Relaxed structures from a DFT study of gaseous GeMe2Et; name: ethyldimethylgermanium

They can include metastable forms and fragments. An ion may have rearranged or come apart. Learned potentials proposed many of the starting structures.

The neutral form of GeMe2Et (4 C, 1 Ge and 11 H atoms, doublet), relaxed in ωB97X-D3(BJ):
16
pbc="F F F"
Ge -0.845 -0.149 -0.183
C 0.032 -0.214 -1.94
H -0.709 -0.128 -2.749
H 0.74 0.628 -2.026
H 0.59 -1.151 -2.076
C -1.882 1.514 -0.042
H -1.208 2.377 -0.173
H -2.364 1.597 0.943
H -2.66 1.561 -0.818
C 1.479 -1.378 1.141
C 0.528 -0.183 1.23
H 2.248 -1.352 1.931
H 2.005 -1.402 0.172
H 0.936 -2.332 1.239
H 0.022 -0.155 2.209
H 1.087 0.767 1.142

The cation of GeMe2Et (4 C, 1 Ge and 11 H atoms, charge +1, singlet), relaxed in ωB97X-D3(BJ):
16
pbc="F F F"
Ge -0.449 0.37 -0.219
C 0.01 -0.296 -1.947
H -0.724 -0.001 -2.71
H 0.998 0.116 -2.219
H 0.115 -1.391 -1.914
C -1.844 1.662 -0.054
H -1.64 2.505 -0.735
H -1.953 2.025 0.976
H -2.79 1.201 -0.388
C 1.577 -1.296 1.056
C 0.497 -0.245 1.327
H 2.07 -1.581 1.996
H 2.355 -0.916 0.376
H 1.154 -2.211 0.615
H -0.278 -0.606 2.029
H 0.903 0.664 1.809

The anion of GeMe2Et (4 C, 1 Ge and 11 H atoms, charge -1, singlet), relaxed in ωB97X-D3(BJ):
16
pbc="F F F"
Ge 0.338 1.022 -0.512
C -0.339 -0.406 -1.805
H -0.749 0.066 -2.716
H 0.476 -1.081 -2.123
H -1.138 -1.02 -1.345
C -1.508 1.735 -0.017
H -1.446 2.414 0.853
H -2.207 0.914 0.235
H -1.941 2.31 -0.856
C 1.717 -1.151 1.022
C 0.509 -0.217 1.102
H 1.833 -1.813 1.905
H 2.653 -0.573 0.917
H 1.651 -1.805 0.134
H -0.424 -0.808 1.194
H 0.577 0.411 2.011
